Relaxed surfaces of RhIr2Ni2 (Immm)

Miller indices refer to the conventional cell with roughly a = 2.6 Å, b = 3.7 Å, c = 13.2 Å. A slab's termination, or an adsorbate's site, needn't be the most stable one. Unless it was free, the lattice is the bulk crystal's, which may come from another functional.

A (110) slab (10 Ir, 10 Ni and 5 Rh atoms, net moment 10.6 μB), relaxed in r2SCAN:
25
Lattice="4.5251 0 0 -2.2626 6.5517 0 0 0 22.9669" pbc="T T F"
Rh 4.503 0 7.223
Ni 2.207 1.277 7.212
Ir -0.028 2.631 7.204
Ir 2.235 3.921 7.204
Ni -0.056 5.275 7.212
Rh 2.926 0 9.32
Ni 0.668 1.271 9.342
Ir 2.93 2.604 9.323
Ir 0.668 3.948 9.323
Ni -1.594 5.28 9.342
Rh 1.368 0 11.483
Ni 3.63 1.294 11.483
Ir 1.368 2.622 11.483
Ir -0.895 3.93 11.483
Ni 1.368 5.258 11.483
Rh 4.334 0 13.647
Ni 2.067 1.271 13.625
Ir -0.195 2.604 13.644
Ir 2.068 3.948 13.644
Ni -0.195 5.28 13.625
Rh 2.758 0 15.744
Ni 0.529 1.277 15.755
Ir 2.763 2.631 15.762
Ir 0.501 3.921 15.762
Ni -1.734 5.275 15.755

A (015) slab (10 Ir, 10 Ni and 5 Rh atoms, net moment 13.4 μB), relaxed in r2SCAN:
25
Lattice="2.6728 0 0 1.3364 11.2363 0 0 0 22.9092" pbc="T T F"
Ni 1.336 0.679 7.184
Rh 2.672 2.965 7.232
Ir 2.672 7.408 7.206
Ni 1.336 5.179 7.254
Ir 1.336 9.647 7.254
Ir 2.673 1.436 9.296
Ni 1.336 3.7 9.297
Rh 2.673 5.901 9.327
Ni 1.336 8.128 9.323
Ir 2.673 10.428 9.347
Ir 1.336 2.153 11.45
Ni 1.337 6.669 11.425
Ir 2.673 4.41 11.459
Rh 2.673 8.899 11.455
Ni 1.336 11.13 11.484
Rh 1.336 0.662 13.582
Ni 2.673 2.862 13.612
Ir 1.337 5.127 13.614
Ir 2.673 7.37 13.563
Ni 1.337 9.671 13.586
Ni 2.673 1.383 15.655
Rh 1.337 3.597 15.677
Ni 2.673 5.883 15.725
Ir 1.337 8.152 15.655
Ir 2.673 10.39 15.703

A (013) slab (16 Ir, 16 Ni and 8 Rh atoms, net moment 21.1 μB), relaxed in r2SCAN:
40
Lattice="2.6728 0 0 0 17.079 0 0 0 25.5457" pbc="T T F"
Rh 0 0.043 7.294
Ni 1.336 2.139 7.822
Ni 0 10.794 7.86
Ir 0 4.303 8.303
Ir 1.336 12.891 8.309
Ir 0 15.056 8.772
Ir 1.336 6.463 8.898
Ni 0 8.662 9.344
Ni 1.336 0.202 9.411
Rh 1.336 10.818 9.936
Rh 0 2.348 10.023
Ni 1.336 4.489 10.536
Ni 0 13.026 10.511
Ir 0 6.701 11.114
Ir 1.336 15.226 11.052
Ir 0 0.325 11.647
Ir 1.336 8.879 11.649
Ni 1.336 2.548 12.228
Ni 0 11.073 12.181
Rh 1.336 13.212 12.742
Rh 0 4.696 12.804
Ni 0 15.359 13.318
Ni 1.336 6.835 13.365
Ir 1.336 0.503 13.898
Ir 0 9.029 13.897
Ir 1.336 11.206 14.432
Ir 0 2.682 14.494
Ni 1.336 4.882 15.035
Ni 0 13.419 15.009
Rh 1.336 15.559 15.523
Rh 0 7.089 15.61
Ni 0 0.626 16.134
Ni 1.336 9.245 16.201
Ir 0 11.445 16.648
Ir 1.336 2.852 16.774
Ir 0 5.016 17.236
Ir 1.336 13.604 17.243
Ni 1.336 7.114 17.686
Ni 0 15.768 17.724
Rh 1.336 0.785 18.252

A (001) slab (4 Ir, 4 Ni and 2 Rh atoms, net moment 4 μB), relaxed in r2SCAN with the first 4 atoms held:
10
Lattice="2.6728 0 0 0 3.6514 0 0 0 26.1656" pbc="T T F"
Ir 1.336 1.826 11.113
Ni 0 0 12.444
Rh 1.336 1.826 13.722
Ni 0 0 14.999
Rh 0 0 7.24
Ni 1.336 1.826 8.405
Ir 0 0 9.781
Ir 1.336 1.826 16.308
Ir 0 0 17.681
Ni 1.336 1.826 18.879

A (017) slab (28 Ir, 28 Ni and 14 Rh atoms, net moment 34.4 μB), relaxed in r2SCAN:
70
Lattice="2.6728 0 0 0 28.723 0 0 0 26.0004" pbc="T T F"
Rh 0 28.61 7.249
Ni 1.336 26.441 7.513
Ni 0 12.029 7.578
Ir 1.336 9.865 7.917
Ir 0 24.226 7.928
Ir 0 7.652 8.195
Ir 1.336 22.005 8.203
Ni 1.336 5.461 8.57
Ni 0 19.826 8.578
Rh 0 3.297 8.861
Rh 1.336 17.649 8.867
Ni 1.336 1.055 9.092
Ni 0 15.394 9.125
Ir 1.336 13.196 9.435
Ir 0 27.516 9.514
Ir 0 10.96 9.867
Ir 1.336 25.295 9.887
Ni 1.336 8.664 10.193
Ni 0 23.029 10.195
Rh 0 6.474 10.517
Rh 1.336 20.834 10.527
Ni 1.336 4.284 10.799
Ni 0 18.654 10.809
Ir 0 2.035 11.123
Ir 1.336 16.401 11.12
Ir 0 14.177 11.488
Ir 1.336 28.54 11.518
Ni 1.336 11.952 11.852
Ni 0 26.312 11.863
Rh 0 9.742 12.154
Rh 1.336 24.093 12.187
Ni 1.336 7.529 12.486
Ni 0 21.892 12.492
Ir 0 5.304 12.843
Ir 1.336 19.672 12.855
Ir 0 17.434 13.146
Ir 1.336 3.08 13.157
Ni 0 0.855 13.515
Ni 1.336 15.215 13.508
Rh 0 13.014 13.813
Rh 1.336 27.365 13.847
Ni 1.336 10.795 14.138
Ni 0 25.155 14.148
Ir 0 8.566 14.482
Ir 1.336 22.93 14.513
Ir 1.336 6.349 14.877
Ir 0 20.705 14.88
Ni 0 4.099 15.202
Ni 1.336 18.453 15.191
Rh 1.336 1.91 15.484
Rh 0 16.272 15.474
Ni 1.336 14.078 15.805
Ni 0 28.443 15.807
Ir 0 11.812 16.113
Ir 1.336 26.147 16.133
Ir 1.336 9.591 16.486
Ir 0 23.911 16.565
Ni 0 7.328 16.908
Ni 1.336 21.713 16.875
Rh 1.336 5.087 17.139
Rh 0 19.458 17.133
Ni 0 2.923 17.43
Ni 1.336 17.281 17.422
Ir 1.336 0.732 17.805
Ir 0 15.101 17.797
Ir 1.336 12.881 18.073
Ir 0 27.242 18.083
Ni 1.336 25.077 18.422
Ni 0 10.666 18.488
Rh 1.336 8.497 18.752
